Relaxed structures: Ia-3 Sc2O3(100) on P63mc CdS(11-20)

1 cell of Sc2O3(100) on 2 of CdS(11-20), with [001] along [1-101]; the film is strained by +3.3% and −2.9% in the plane and −0.1% along its normal. The learned potential PET-MAD placed the film on the substrate, for up to three pairs of terminations. DFT then relaxed up to 6 Å on each side of the interface, with the rest of the substrate held and the rest of the film rigid, and the same atoms of each slab alone.

The strained slab of Ia-3 Sc2O3(100) alone (96 O and 64 Sc atoms), relaxed in r2SCAN+rVV10:
160
Lattice="6.7608 7.1867 0 -6.7608 7.1867 0 0 0 34.56" pbc="T T F"
O 0.385 13.731 6.521
Sc -4.845 6.389 7.677
Sc -1.512 10.181 7.746
Sc 5.784 6.864 7.908
Sc -1.081 6.672 8.034
O -3.074 7.27 8.152
O -1.098 1.59 8.542
O -0.862 11.782 8.496
O 0.775 6.547 8.567
O -3.146 10.315 8.638
O 2.326 9.039 8.748
O 2.256 11.965 8.717
O -0.939 8.629 8.792
O 4.1 6.59 9.044
O -1.288 5.066 9.052
O -6.138 6.826 9.192
Sc 3.917 8.555 9.705
Sc 0.946 8.322 9.797
Sc 4.171 4.817 9.901
Sc -2.889 8.564 9.916
Sc 0.215 1.499 10.029
Sc -3.04 5.052 10.041
Sc 0.552 5.135 9.991
Sc 0.629 12.025 9.993
O -2.699 3.269 10.877
O 2.417 5.03 10.9
O -4.662 8.467 10.872
O 0.459 10.136 10.855
O 0.34 3.308 11.108
O -2.521 6.865 11.121
O 0.248 6.629 11.233
O -1.035 12.428 11.224
O 2.435 8.244 11.339
O 5.557 8.188 11.274
O -2.594 10.142 11.266
O -4.635 5.122 11.433
Sc 2.259 3.152 12.025
Sc 2.262 10.226 12.011
Sc -1.348 2.854 12.375
Sc 2.045 6.497 12.372
Sc -4.276 6.981 12.37
Sc -0.903 10.576 12.37
Sc -1.124 6.743 12.739
Sc 5.633 6.708 12.705
O -0.969 4.663 13.394
O -1.272 8.768 13.394
O 2.195 4.59 13.534
O -5.957 6.546 13.46
O 3.715 6.884 13.462
O -4.435 8.842 13.535
O 3.64 10.194 13.535
O 0.881 10.423 13.535
O -0.957 1.393 13.86
O -2.892 6.567 13.91
O 0.652 6.864 13.911
O -1.284 12.039 13.86
Sc -2.583 4.65 14.793
Sc 0.57 4.92 14.823
Sc -2.811 8.514 14.822
Sc 3.948 8.514 14.822
Sc 0.342 8.784 14.794
Sc 0.567 12.106 14.823
Sc 0.797 1.055 14.852
Sc 3.722 5.191 14.852
O 0.488 2.973 15.736
O -2.73 10.458 15.735
O -4.338 4.985 15.784
O 2.097 8.445 15.785
O -1.055 5.25 16.109
O 4.261 6.83 16.11
O -1.185 8.182 16.11
O 0.26 13.788 16.111
O -2.576 2.954 16.185
O 0.335 10.477 16.183
O 2.107 5.175 16.251
O -4.347 8.256 16.251
Sc 2.259 3.122 16.906
Sc 2.26 10.309 16.955
Sc -0.894 3.394 17.284
Sc -4.727 6.443 17.276
Sc 2.486 6.987 17.276
Sc -1.348 10.039 17.284
Sc -1.121 6.718 17.604
Sc 5.64 6.717 17.655
O -1.272 1.581 18.309
O -0.969 11.85 18.309
O 0.881 3.236 18.45
O 0.804 6.546 18.376
O -3.045 6.884 18.377
O 2.195 11.776 18.45
O 2.325 8.842 18.45
O -3.121 10.194 18.45
O -1.284 4.852 18.775
O 3.869 6.567 18.825
O -6.109 6.864 18.826
O -0.957 8.579 18.775
Sc 0.342 1.597 19.709
Sc 4.178 4.65 19.708
Sc 0.567 4.919 19.739
Sc -2.812 8.514 19.738
Sc 3.95 8.514 19.737
Sc 0.57 12.107 19.738
Sc -3.039 5.191 19.767
Sc 0.797 8.241 19.767
O -2.73 3.272 20.65
O 2.423 4.985 20.699
O -4.664 8.445 20.701
O 0.488 10.16 20.651
O 0.26 6.601 21.026
O -2.5 6.83 21.026
O 5.575 8.182 21.025
O -1.055 12.436 21.024
O 0.335 3.291 21.099
O -2.576 10.141 21.1
O -4.653 5.174 21.166
O 2.414 8.256 21.166
Sc 2.266 10.281 21.821
Sc 2.266 3.131 21.851
Sc -1.347 2.858 22.19
Sc 2.046 6.45 22.189
Sc -4.272 6.985 22.178
Sc -0.905 10.522 22.181
Sc 5.64 6.684 22.531
Sc -1.12 6.804 22.543
O -0.989 4.72 23.128
O -1.29 8.776 23.208
O 2.173 4.599 23.334
O 3.738 6.877 23.299
O -4.415 8.832 23.28
O 0.892 10.392 23.324
O -5.963 6.527 23.45
O 3.669 10.161 23.446
O -0.957 1.365 23.685
O -2.926 6.566 23.677
O 0.68 6.89 23.703
O -1.276 11.987 23.655
Sc 0.927 1.146 24.523
Sc -2.586 4.792 24.516
Sc 0.508 5.003 24.559
Sc 0.589 11.886 24.557
Sc 3.733 5.016 24.65
Sc 4.043 8.453 24.653
Sc -2.775 8.47 24.846
Sc 0.185 8.707 24.762
O 0.515 3.007 25.358
O -4.332 4.776 25.518
O -2.953 10.433 25.509
O -1.122 5.058 25.848
O -1.19 7.989 25.806
O 2.068 8.395 25.782
O 4.28 6.704 25.925
O -4.515 8.256 26.004
O 0.363 10.48 25.986
O 2.001 5.228 26.058
O 4.211 9.747 26.422
Sc 2.218 10.346 26.524
Sc 2.122 2.972 26.645
Sc 2.638 6.831 26.811
Sc -0.767 3.438 26.872
O 0.761 3.301 28.029

The interface (36 Cd, 96 O, 36 S and 64 Sc atoms), relaxed in r2SCAN+rVV10:
232
Lattice="6.7608 7.1867 0 -6.7608 7.1867 0 0 0 51.84" pbc="T T F"
S 0.743 2.268 6.584
S -2.638 4.917 6.588
S 4.123 4.918 6.588
S 0.743 9.455 6.584
Cd -0.332 4.382 7.202
Cd -3.713 9.989 7.202
Cd 3.048 9.989 7.202
Cd -0.332 11.569 7.202
Cd -0.008 1.165 8.705
Cd -3.39 6.02 8.709
Cd 3.371 6.02 8.709
Cd -0.008 8.352 8.705
S 0.806 5.948 8.805
S -2.574 8.425 8.806
S 4.187 8.425 8.806
S 0.806 13.135 8.805
S 0.809 2.373 10.827
S -2.571 4.813 10.828
S 4.19 4.813 10.828
S 0.809 9.56 10.827
Cd -0.023 4.767 10.898
Cd -3.404 9.604 10.898
Cd 3.357 9.604 10.898
Cd -0.023 11.954 10.898
Cd 0.003 1.198 12.924
Cd -3.378 5.989 12.924
S 0.842 5.989 12.924
Cd 3.383 5.989 12.924
S -2.538 8.384 12.924
Cd 0.003 8.384 12.924
S 4.223 8.384 12.924
S 0.842 13.176 12.924
S 0.842 2.396 14.999
S -2.538 4.791 14.999
Cd 0.003 4.791 14.999
S 4.223 4.791 14.999
Cd -3.378 9.582 14.999
S 0.842 9.582 14.999
Cd 3.383 9.582 14.999
Cd 0.003 11.978 14.999
Cd 0.003 1.198 17.073
Cd -3.378 5.989 17.073
S 0.842 5.989 17.073
Cd 3.383 5.989 17.073
S -2.538 8.384 17.073
Cd 0.003 8.384 17.073
S 4.223 8.384 17.073
S 0.842 13.176 17.073
S -2.396 4.726 19.008
Cd -0.133 11.887 19.02
S 0.902 2.398 19.125
Cd -3.307 9.643 19.109
Cd 3.325 9.618 19.086
Cd 0.143 4.823 19.246
S 4.118 4.903 19.218
S 0.79 9.521 19.236
Cd -0.187 0.935 20.939
S 1.054 13.115 20.902
Cd -3.156 5.82 21.096
S -2.387 8.244 21.101
S 4.139 8.625 21.253
Cd 3.2 6.287 21.419
S 0.673 5.956 21.537
Cd 0.149 8.474 21.489
Cd -3.777 9.681 22.51
Cd -0.028 11.843 22.734
S -2.518 11.662 22.823
S 0.662 2.192 22.966
S -2.599 4.992 23.39
Cd -0.14 4.438 23.603
O 6.065 6.584 23.638
Cd 3.404 9.596 23.617
O 2.805 7.23 23.718
S 0.792 9.675 23.744
Sc 4.342 6.393 24.613
Sc 0.41 0.436 24.842
Sc 1.157 7.124 24.811
Sc -2.704 7.024 25.148
O 0.771 5.224 25.572
O -4.737 6.834 25.672
O -0.717 7.415 25.705
O 4.044 9.536 25.785
O 4.054 4.908 25.939
O 0.594 2.114 25.965
O 5.659 7.15 26.206
O -2.895 8.774 26.175
O -2.563 5.581 26.431
O 2.316 7.241 26.39
Sc -1.106 1.953 27.003
Sc 2.376 5.272 27.006
Sc -0.697 5.67 27.073
Sc -1.143 8.869 27.13
Sc 2.684 9.074 27.148
Sc -4.66 8.811 27.159
Sc -4.356 5.553 27.254
Sc -1.366 12.594 27.291
O -1.117 3.818 28.043
O 0.776 8.953 28.041
O 2.442 3.43 28.065
O 0.509 12.703 28.103
O -1.277 10.68 28.315
O 2.555 10.937 28.325
O -4.115 7.143 28.433
O -1.333 7.324 28.409
O 0.829 5.642 28.493
O 3.875 5.77 28.491
O 4.139 8.676 28.451
O 0.478 1.596 28.598
Sc 0.637 3.604 29.195
Sc 0.639 10.794 29.182
Sc -2.496 3.37 29.542
Sc 0.445 7.472 29.531
Sc -5.899 7.001 29.584
Sc -2.966 11.071 29.573
Sc 4.018 7.232 29.938
Sc -2.721 7.217 29.96
O -2.889 5.165 30.591
O -2.585 9.27 30.591
O -0.736 3.509 30.732
O 2.023 3.738 30.731
O 2.099 7.048 30.657
O 5.949 7.387 30.659
O 0.578 9.344 30.732
O 0.708 12.278 30.731
O 4.188 5.354 31.057
O -0.965 7.069 31.107
O -4.509 7.366 31.107
O 3.86 9.082 31.056
Sc -1.045 1.829 32.019
Sc -1.275 5.152 31.99
Sc -4.427 5.422 32.019
Sc 2.336 5.421 32.02
Sc 2.106 8.743 32.048
Sc -1.047 9.016 32.019
Sc -4.199 9.286 31.99
Sc -0.818 12.88 32.049
O 2.416 10.662 32.933
O -1.127 10.96 32.932
O 0.807 1.76 32.982
O 0.48 5.487 32.981
O -2.802 5.752 33.306
O 2.643 7.103 33.308
O 5.404 7.332 33.307
O -2.672 8.684 33.307
O -1.281 3.457 33.381
O 2.569 3.793 33.38
O 0.49 8.758 33.447
O 0.796 12.863 33.448
Sc 0.645 10.811 34.103
Sc 0.644 3.625 34.152
Sc -2.963 3.896 34.48
Sc 0.869 6.945 34.472
Sc -6.343 7.489 34.473
Sc -2.509 10.541 34.481
Sc -2.736 7.22 34.801
Sc 4.024 7.219 34.852
O 3.872 5.165 35.506
O 4.175 9.27 35.506
O 0.578 2.157 35.647
O 0.708 5.092 35.646
O -4.661 7.048 35.572
O -0.812 7.387 35.574
O -0.736 10.696 35.647
O 2.023 10.925 35.647
O -2.573 5.354 35.972
O 5.795 7.069 36.022
O 2.252 7.366 36.023
O -2.9 9.081 35.971
Sc -1.047 1.829 36.934
Sc -4.425 5.421 36.935
Sc 2.334 5.422 36.934
Sc -1.045 9.016 36.934
Sc 2.562 9.286 36.906
Sc -1.275 12.339 36.905
Sc -0.818 5.693 36.964
Sc -4.655 8.743 36.964
O 2.416 3.475 37.848
O -1.127 3.774 37.847
O 0.807 8.947 37.897
O 0.48 12.674 37.896
O 3.959 5.752 38.221
O -4.118 7.103 38.223
O -1.357 7.332 38.222
O 4.089 8.684 38.222
O -1.281 10.643 38.297
O 2.569 10.979 38.295
O 0.49 1.571 38.362
O 0.796 5.676 38.363
Sc 0.644 3.624 38.998
Sc 0.642 10.812 39.018
Sc -2.534 3.381 39.388
Sc -5.898 6.946 39.386
Sc 0.423 7.489 39.386
Sc -2.94 11.054 39.389
Sc -2.738 7.218 39.715
Sc 4.024 7.218 39.792
O -2.89 5.212 40.344
O -2.586 9.223 40.343
O 0.518 9.347 40.467
O 0.765 12.275 40.467
O -0.757 3.535 40.561
O 2.042 3.714 40.561
O 2.094 7.077 40.678
O 5.953 7.36 40.678
O 4.15 5.369 40.885
O -0.945 7.046 40.883
O -4.531 7.39 40.883
O 3.897 9.068 40.885
Sc -0.985 1.963 41.762
Sc -1.351 5.274 41.761
Sc 2.269 5.286 41.761
Sc 1.975 8.988 41.771
Sc -4.125 9.161 41.763
Sc -0.692 12.636 41.773
Sc -4.464 5.537 41.932
Sc -1.013 8.896 41.936
O 0.838 2.028 42.648
O 0.445 5.217 42.649
O 2.419 10.759 42.571
O -1.136 10.862 42.569
O -2.766 5.669 43.09
O -2.711 8.768 43.095
O 0.595 8.816 43.149
O 0.69 12.803 43.151
O -1.343 3.136 43.475
O 2.631 4.111 43.469
Sc 0.643 3.622 43.718
Sc -3.105 3.975 44.1
Sc -2.372 10.465 44.099
Sc 0.643 10.816 44.14
O -0.961 10.765 45.274
O 2.244 10.859 45.277

The strained slab of Ia-3 Sc2O3(100) alone (96 O and 64 Sc atoms), relaxed in r2SCAN+rVV10:
160
Lattice="6.7608 7.1867 0 -6.7608 7.1867 0 0 0 35.84" pbc="T T F"
O 2.426 7.17 7.11
O 5.626 7.305 7.11
Sc 4.026 7.238 8.237
Sc 0.283 0.422 8.281
Sc 1.009 6.865 8.281
Sc -2.735 7.236 8.651
O -4.729 6.77 8.944
O -0.739 7.701 8.947
O 3.982 5.241 9.239
O 4.071 9.233 9.239
O 0.611 2.11 9.303
O 0.682 5.176 9.303
O -2.543 5.655 9.746
O -2.927 8.818 9.745
O 5.815 7.187 9.823
O 2.237 7.288 9.823
Sc -1.081 1.962 10.456
Sc 2.373 5.325 10.456
Sc -4.359 5.585 10.626
Sc -0.739 5.597 10.622
Sc -4.73 8.878 10.623
Sc -1.11 8.889 10.626
Sc 2.693 9.062 10.616
Sc -1.401 12.598 10.616
O 2.438 3.469 11.509
O -1.146 3.818 11.509
O 0.772 8.979 11.511
O 0.52 12.681 11.511
O -1.284 10.692 11.715
O 2.576 10.969 11.715
O -4.131 7.149 11.842
O -1.338 7.325 11.842
O 3.907 5.779 11.924
O 4.146 8.696 11.924
O 0.488 1.633 12.045
O 0.804 5.655 12.045
Sc 0.646 10.83 12.598
Sc 0.646 3.644 12.671
Sc -2.513 3.374 13.004
Sc -5.911 6.991 13.001
Sc 0.443 7.482 13.001
Sc -2.955 11.1 13.003
Sc -2.734 7.237 13.398
Sc 4.027 7.237 13.375
O -2.886 5.184 14.034
O -2.582 9.289 14.033
O 2.102 7.067 14.1
O 5.952 7.406 14.102
O -0.733 3.529 14.174
O 2.026 3.757 14.174
O 0.581 9.363 14.175
O 0.711 12.298 14.174
O 4.191 5.374 14.5
O -0.962 7.089 14.549
O 3.863 9.101 14.499
O -4.506 7.385 14.55
Sc -1.272 5.171 15.432
Sc -4.196 9.306 15.433
Sc -1.042 1.849 15.462
Sc -4.424 5.441 15.462
Sc 2.339 5.441 15.463
Sc 2.109 8.763 15.491
Sc -1.044 9.035 15.461
Sc -0.815 12.899 15.492
O 0.81 1.78 16.425
O 0.483 5.507 16.424
O 2.419 10.681 16.375
O -1.124 10.98 16.375
O -2.799 5.771 16.749
O -2.669 8.704 16.75
O -1.278 3.476 16.824
O 2.572 3.812 16.823
O 2.646 7.122 16.75
O 5.407 7.352 16.75
O 0.493 8.777 16.89
O 0.799 12.883 16.891
Sc 0.647 10.831 17.546
Sc 0.647 3.644 17.595
Sc -2.96 3.916 17.923
Sc 0.872 6.965 17.915
Sc -6.34 7.508 17.916
Sc -2.507 10.56 17.924
Sc -2.733 7.239 18.244
Sc 4.027 7.239 18.294
O 3.875 5.184 18.949
O 4.178 9.289 18.949
O -4.658 7.067 19.015
O -0.809 7.406 19.017
O 0.581 2.177 19.09
O 0.711 5.111 19.089
O -0.733 10.716 19.09
O 2.026 10.944 19.089
O -2.57 5.374 19.415
O -2.897 9.101 19.414
O 5.798 7.089 19.465
O 2.255 7.385 19.465
Sc 2.565 9.306 20.348
Sc -1.272 12.358 20.348
Sc -1.044 1.849 20.377
Sc -4.422 5.441 20.378
Sc 2.337 5.441 20.377
Sc -0.815 5.712 20.407
Sc -4.652 8.763 20.406
Sc -1.042 9.035 20.377
O 2.419 3.495 21.291
O -1.124 3.793 21.29
O 0.81 8.966 21.34
O 0.483 12.693 21.339
O 3.962 5.771 21.664
O -4.115 7.122 21.666
O -1.354 7.352 21.665
O 4.092 8.704 21.665
O -1.278 10.663 21.739
O 2.572 10.999 21.738
O 0.493 1.591 21.805
O 0.799 5.696 21.806
Sc 0.647 3.644 22.441
Sc 0.645 10.831 22.46
Sc -2.53 3.401 22.831
Sc -5.895 6.966 22.828
Sc 0.426 7.509 22.828
Sc -2.937 11.074 22.831
Sc -2.735 7.238 23.158
Sc 4.027 7.238 23.235
O -2.888 5.231 23.787
O -2.583 9.243 23.786
O 0.521 9.367 23.909
O 0.768 12.295 23.909
O -0.754 3.555 24.004
O 2.045 3.733 24.004
O 2.097 7.096 24.12
O 5.956 7.379 24.121
O 4.153 5.389 24.328
O -0.942 7.065 24.326
O -4.528 7.409 24.325
O 3.899 9.087 24.328
Sc -0.982 1.982 25.205
Sc -1.348 5.294 25.204
Sc 2.272 5.305 25.204
Sc 1.978 9.007 25.213
Sc -4.122 9.18 25.206
Sc -0.689 12.655 25.215
Sc -4.461 5.556 25.375
Sc -1.01 8.915 25.379
O 2.422 10.779 26.014
O -1.133 10.881 26.012
O 0.841 2.047 26.09
O 0.448 5.236 26.092
O -2.763 5.688 26.533
O -2.708 8.787 26.538
O 0.598 8.836 26.592
O 0.693 12.823 26.594
O -1.34 3.156 26.918
O 2.634 4.131 26.912
Sc 0.646 3.641 27.161
Sc -3.102 3.994 27.543
Sc -2.369 10.484 27.542
Sc 0.646 10.835 27.583
O -0.958 10.785 28.717
O 2.246 10.879 28.72
